Relaxed structures: Fm-3m Pt(100) on Pm-3m YbIn(100)

2 cells of Pt(100) on 1 of YbIn(100), with [010] along [010]; the film is strained by −4.9% and −4.9% in the plane and +6.5% along its normal. The learned potential PET-MAD placed the film on the substrate, for up to three pairs of terminations. DFT then relaxed up to 6 Å on each side of the interface, with the rest of the substrate held and the rest of the film rigid, and the same atoms of each slab alone.

The interface (4 In, 12 Pt and 4 Yb atoms), relaxed in r2SCAN+rVV10:
20
Lattice="3.7409 0 0 0 3.7409 0 0 0 40.32" pbc="T T F"
Yb 0.002 3.739 7.282
In 1.872 1.871 9.147
Yb 0 3.738 11.158
In 1.87 1.87 13.108
Yb 0 0 14.979
In 1.871 1.873 16.92
Yb 0.002 0.005 18.903
In 1.874 1.878 20.67
Pt 1.874 0.008 22.618
Pt 0.004 1.879 22.618
Pt 0.005 0.009 24.724
Pt 1.875 1.88 24.72
Pt 1.874 0.009 26.805
Pt 0.004 1.88 26.805
Pt 0.002 0.009 28.89
Pt 1.873 1.879 28.89
Pt 1.87 0.006 30.98
Pt 3.74 1.877 30.98
Pt 3.737 0.005 33.028
Pt 1.867 1.876 33.028

The slab of Pm-3m YbIn(100) alone (4 In and 4 Yb atoms), relaxed in r2SCAN+rVV10:
8
Lattice="3.7409 0 0 0 3.7409 0 0 0 26.88" pbc="T T F"
Yb 0.002 3.739 6.697
In 1.872 1.871 8.562
Yb 0 3.738 10.573
In 1.87 1.87 12.524
Yb 0 0 14.394
In 1.87 1.87 16.386
Yb 3.74 3.74 18.328
In 1.869 1.869 20.072

The strained slab of Fm-3m Pt(100) alone (12 Pt atoms), relaxed in r2SCAN+rVV10:
12
Lattice="3.7409 0 0 0 3.7409 0 0 0 24" pbc="T T F"
Pt 1.877 0.017 6.798
Pt 0.006 1.888 6.797
Pt 0.008 0.017 8.861
Pt 1.878 1.887 8.861
Pt 1.879 0.016 10.952
Pt 0.009 1.886 10.952
Pt 0.009 0.015 13.038
Pt 1.879 1.885 13.038
Pt 1.876 0.013 15.127
Pt 0.006 1.883 15.127
Pt 0.003 0.012 17.176
Pt 1.873 1.882 17.176

The interface (4 In, 12 Pt and 4 Yb atoms), relaxed in r2SCAN+rVV10:
20
Lattice="3.7409 0 0 0 3.7409 0 0 0 40.32" pbc="T T F"
In 1.873 1.869 7.022
Yb 0.005 0 8.902
In 1.873 1.87 10.796
Yb 0 0 12.793
In 1.87 1.87 14.663
Yb 0.002 3.739 16.631
In 1.875 1.867 18.549
Yb 0.009 3.734 20.612
Pt 0.013 1.861 22.781
Pt 1.883 3.731 22.798
Pt 1.884 1.86 24.873
Pt 0.013 3.73 24.943
Pt 0.014 1.859 27.002
Pt 1.885 3.729 27.002
Pt 1.884 1.858 29.088
Pt 0.014 3.729 29.088
Pt 0.011 1.856 31.177
Pt 1.881 3.726 31.177
Pt 1.878 1.855 33.226
Pt 0.008 3.725 33.226

The slab of Pm-3m YbIn(100) alone (4 In and 4 Yb atoms), relaxed in r2SCAN+rVV10:
8
Lattice="3.7409 0 0 0 3.7409 0 0 0 26.88" pbc="T T F"
In 1.873 1.869 6.703
Yb 0.005 0 8.584
In 1.873 1.87 10.478
Yb 0 0 12.474
In 1.87 1.87 14.344
Yb 0 3.738 16.296
In 1.867 1.872 18.313
Yb 0.001 3.74 20.177
